Relaxed surfaces of Ba2IrO6 (Fm-3m)

Miller indices refer to the conventional cell with roughly a = 8.3 Å. A slab's termination, or an adsorbate's site, needn't be the most stable one. Unless it was free, the lattice is the bulk crystal's, which may come from another functional.

A (111) slab (6 Ba, 3 Ir and 18 O atoms, net moment 2.7 μB), relaxed in r2SCAN:
27
Lattice="5.7814 0 0 -2.8907 5.0068 0 0 0 27.6012" pbc="T T F"
O 0 1.552 7.995
O -1.547 4.231 7.995
O 1.547 4.231 7.995
Ba 2.891 1.669 8.1
Ir 0 0 8.998
O 1.313 0.758 10.123
O 4.468 0.758 10.123
O 2.891 3.49 10.123
Ba 0 3.338 10.295
Ba 0 0 12.577
O -1.318 2.577 12.724
O 1.318 2.577 12.724
O 0 4.86 12.724
Ir 0 3.338 13.801
O 0 1.816 14.878
O -1.318 4.099 14.878
O 1.318 4.099 14.878
Ba 2.891 1.669 15.025
Ba 0 3.338 17.306
O 1.577 0.911 17.478
O 4.204 0.911 17.478
O 2.891 3.185 17.478
Ir 2.891 1.669 18.603
Ba 0 0 19.501
O 2.891 0.117 19.606
O 1.547 2.445 19.606
O 4.234 2.445 19.606

A (331) slab (12 Ba, 6 Ir and 36 O atoms, net moment 5.8 μB), relaxed in r2SCAN:
54
Lattice="5.7814 0 0 2.8907 12.6003 0 0 0 27.746" pbc="T T F"
O 1.441 1.132 7.983
O 4.341 1.132 7.983
O 5.781 3.198 8.698
Ba 2.891 3.35 8.928
Ir 5.781 1.378 9.037
O 2.891 12.192 9.539
O 1.549 5.655 9.805
O 4.233 5.655 9.805
Ba 5.781 12.214 9.821
O 1.269 1.706 10.466
O 4.513 1.706 10.466
O 2.891 7.815 10.674
Ba 5.781 7.828 10.784
Ir 2.891 6.006 11.036
O 2.891 4.179 11.508
O 4.495 10.323 11.517
O 7.067 10.323 11.517
Ba 5.781 3.936 11.594
O 1.574 6.285 12.353
O 4.207 6.285 12.353
Ba 5.781 0.069 12.45
O 5.781 12.462 12.482
Ir 5.781 10.614 12.849
O 5.781 8.789 13.296
Ba 2.891 8.611 13.445
O 1.338 2.365 13.634
O 4.443 2.365 13.634
O 4.443 10.899 14.112
O 7.12 10.899 14.112
Ba 2.891 4.653 14.301
O 5.781 4.475 14.45
Ir 5.781 2.649 14.897
Ba 2.891 0.594 15.296
O 5.781 0.801 15.264
O 4.207 6.978 15.393
O 7.356 6.978 15.393
O 1.286 2.94 16.229
O 4.495 2.94 16.229
O 2.891 9.084 16.238
Ba 5.781 9.327 16.152
Ir 2.891 7.257 16.71
Ba 5.781 5.435 16.961
O 2.891 5.449 17.072
O 4.513 11.558 17.28
O 7.05 11.558 17.28
Ba 5.781 1.05 17.924
O 4.233 7.608 17.941
O 7.33 7.608 17.941
O 2.891 1.071 18.207
Ir 5.781 11.885 18.709
Ba 2.891 9.914 18.818
O 5.781 10.065 19.048
O 4.341 12.132 19.763
O 7.222 12.132 19.763

A (110) slab (8 Ba, 4 Ir and 24 O atoms, net moment 3.9 μB), relaxed in r2SCAN:
36
Lattice="5.7814 0 0 0 8.1761 0 0 0 27.1097" pbc="T T F"
O 1.442 0 7.996
O 4.34 0 7.996
Ir 0 0 9.075
O 0 1.853 9.167
O 0 6.324 9.167
Ba 2.891 1.903 9.452
Ba 2.891 6.273 9.452
O 1.268 0 10.545
O 4.513 0 10.545
O 1.604 4.088 10.716
O 4.178 4.088 10.716
Ba 0 2.004 12.099
O 2.891 2.207 12.11
Ir 2.891 4.088 12.093
O 2.891 5.969 12.11
Ba 0 6.172 12.099
O 1.548 4.088 13.37
O 4.234 4.088 13.37
O 1.343 0 13.74
O 4.438 0 13.74
Ir 0 0 15.016
O 0 1.881 14.999
Ba 2.891 2.084 15.011
Ba 2.891 6.092 15.011
O 0 6.295 14.999
O 1.287 0 16.394
O 4.494 0 16.394
O 1.622 4.088 16.564
O 4.159 4.088 16.564
Ba 0 2.185 17.658
Ba 0 5.991 17.658
O 2.891 2.236 17.943
O 2.891 5.941 17.943
Ir 2.891 4.088 18.035
O 1.449 4.088 19.114
O 4.333 4.088 19.114

A (210) slab (12 Ba, 6 Ir and 36 O atoms, net moment 7.9 μB), relaxed in r2SCAN with the first 23 atoms held:
54
Lattice="8.1761 0 0 -4.0881 9.1412 0 0 0 26.6094" pbc="T T F"
O 4.088 2.822 11.396
O -1.865 7.313 11.556
Ir 0 7.313 11.556
O 1.865 7.313 11.556
O 0 2.662 11.717
O 0 8.981 12.391
Ba -2.044 4.571 12.471
Ba 2.044 4.571 12.471
O 0 0.16 12.551
O 0 6.479 13.225
Ir 0 1.828 13.385
O 1.865 1.828 13.385
O 6.311 1.828 13.385
O 4.088 6.319 13.545
O 0 3.496 14.219
Ba -2.044 8.227 14.299
Ba 2.044 8.227 14.299
O 4.088 3.817 14.379
O 0 0.994 15.053
O -2.223 5.485 15.213
O 2.223 5.485 15.213
Ir 4.088 5.485 15.213
O 4.088 0.834 15.373
O 0 1.269 6.849
O -2.615 7.857 6.92
O 2.615 7.857 6.92
Ir 4.088 8.748 7.294
O 4.088 4.644 8.174
O 4.088 1.828 9.006
O 4.088 8.513 9.108
Ba -2.081 6.192 9.15
Ba 2.081 6.192 9.15
Ir 4.088 3.521 9.61
O 2.216 3.566 9.682
O 5.96 3.566 9.682
O 0 8.08 9.82
O 4.088 5.245 10.597
O 0 5.592 10.683
Ba 2.121 0.978 10.808
Ba 6.055 0.978 10.808
Ba 2.123 2.677 15.962
Ba 6.053 2.677 15.962
O 4.088 7.207 16.078
O 0 7.541 16.177
O 4.088 4.731 16.968
O 2.213 0.078 17.087
O 5.963 0.078 17.087
Ir 4.088 0.136 17.155
O 0 4.158 17.453
Ba -1.987 6.597 17.592
Ba 1.987 6.597 17.592
O 4.088 1.828 17.775
O 0 4.869 18.565
O 0 8.17 18.61
